Relaxed point defects in Y2Te2S (R-3m)

Each is one defect in a periodic cell, named by the atoms that it adds and removes. Nearby atoms may have rearranged, and its site needn't be the most stable one. Unless it was free, the lattice is the bulk crystal's, which may come from another functional.

One interstitial H atom (HS10Te20Y20, charge +1), loosely relaxed in r2SCAN+rVV10:
51
Lattice="10.4515 -3.6205 0 -4.1806 2.4137 -10.0528 0 14.482 0" pbc="T T T"
Y 6.288 1.232 -8.366
Y 4.197 4.845 -8.356
Y 0.015 4.852 -8.361
Y 6.279 8.44 -8.359
Y -2.078 8.46 -8.369
Y 2.105 8.461 -8.366
Y 4.207 12.062 -8.35
Y 2.1 1.24 -8.346
Y 0.015 12.059 -8.34
Y -2.067 15.703 -8.348
Te 4.197 0.006 -6.676
Te -2.074 3.637 -6.671
Te 2.101 3.64 -6.655
Te 6.284 3.626 -6.665
Te 4.19 7.245 -6.658
Te 0.015 7.253 -6.67
Te -2.079 10.859 -6.658
Te 2.116 10.862 -6.654
Te 6.297 10.853 -6.66
Te 0.016 14.482 -6.659
H 4.496 -1.153 -3.523
Te 6.302 -1.118 -3.503
Te -0.074 2.42 -3.39
Te 4.17 2.428 -3.402
Te 8.346 2.438 -3.409
Te 2.077 6.055 -3.417
Te 6.273 6.057 -3.416
Te 0.012 9.688 -3.417
Te 4.204 9.706 -3.396
Te 8.39 9.684 -3.394
Te 2.148 13.295 -3.41
Y 2.077 1.253 -1.694
Y 6.272 1.308 -1.656
Y -0.013 4.852 -1.7
Y 4.174 4.862 -1.713
Y 8.369 4.856 -1.712
Y 6.283 8.446 -1.703
Y 2.094 8.454 -1.713
Y 0.016 12.06 -1.688
Y 8.373 -2.458 -1.628
Y 4.174 12.021 -1.603
S 0.003 0.012 -0.015
S 4.194 0.015 -0.023
S 8.34 0.01 -0.021
S 2.09 3.636 -0.02
S 6.28 3.649 -0.012
S 0.009 7.259 -0.017
S 4.193 7.256 -0.016
S 8.387 7.257 -0.015
S 2.113 10.878 -0.007
S 6.28 10.882 -0.01

One interstitial H atom (HS10Te20Y20, charge -1), loosely relaxed in r2SCAN+rVV10:
51
Lattice="10.4515 -3.6205 0 -4.1806 2.4137 -10.0528 0 14.482 0" pbc="T T T"
S -2.1 6.019 -10.05
S 6.271 6.016 -10.046
H 2.109 10.856 -9.383
Y 6.266 1.181 -8.364
Y 0.018 4.85 -8.369
Y 4.178 4.853 -8.355
Y 2.118 8.656 -8.413
Y 0.195 11.961 -8.405
Y 4.027 11.962 -8.429
Y -2.089 15.663 -8.369
Y 2.088 1.234 -8.346
Y -2.106 8.435 -8.34
Y 6.334 8.439 -8.339
Te 4.173 -0.07 -6.712
Te -2.074 3.606 -6.679
Te 2.093 3.643 -6.651
Te 6.245 3.591 -6.651
Te 0.063 7.275 -6.713
Te 4.17 7.275 -6.695
Te -1.998 10.855 -6.678
Te 6.24 10.876 -6.691
Te 0.007 14.42 -6.703
Te 2.132 10.858 -6.437
Te 6.274 -1.174 -3.401
Te 0.002 2.426 -3.399
Te 4.163 2.418 -3.395
Te 8.364 2.424 -3.403
Te 2.08 6.041 -3.41
Te -0.01 9.647 -3.394
Te 2.092 13.304 -3.392
Te 6.267 6.098 -3.317
Te 4.239 9.635 -3.309
Te 8.325 9.64 -3.319
Y 8.359 -2.388 -1.688
Y 2.074 1.207 -1.676
Y 6.267 1.231 -1.693
Y -0.004 4.831 -1.693
Y 4.158 4.823 -1.689
Y 8.371 4.817 -1.676
Y 2.081 8.439 -1.688
Y 0.028 12.053 -1.686
Y 4.184 12.094 -1.686
Y 6.28 8.455 -1.493
S 4.18 0.03 -0.005
S 8.368 0.024 -0.005
S 6.272 3.63 -0.004
S 4.012 7.14 -0.017
S 8.574 7.122 -0.012
S 2.128 10.86 -0.008
S 6.273 11.078 -0.027
S 0.006 14.478 -0.008
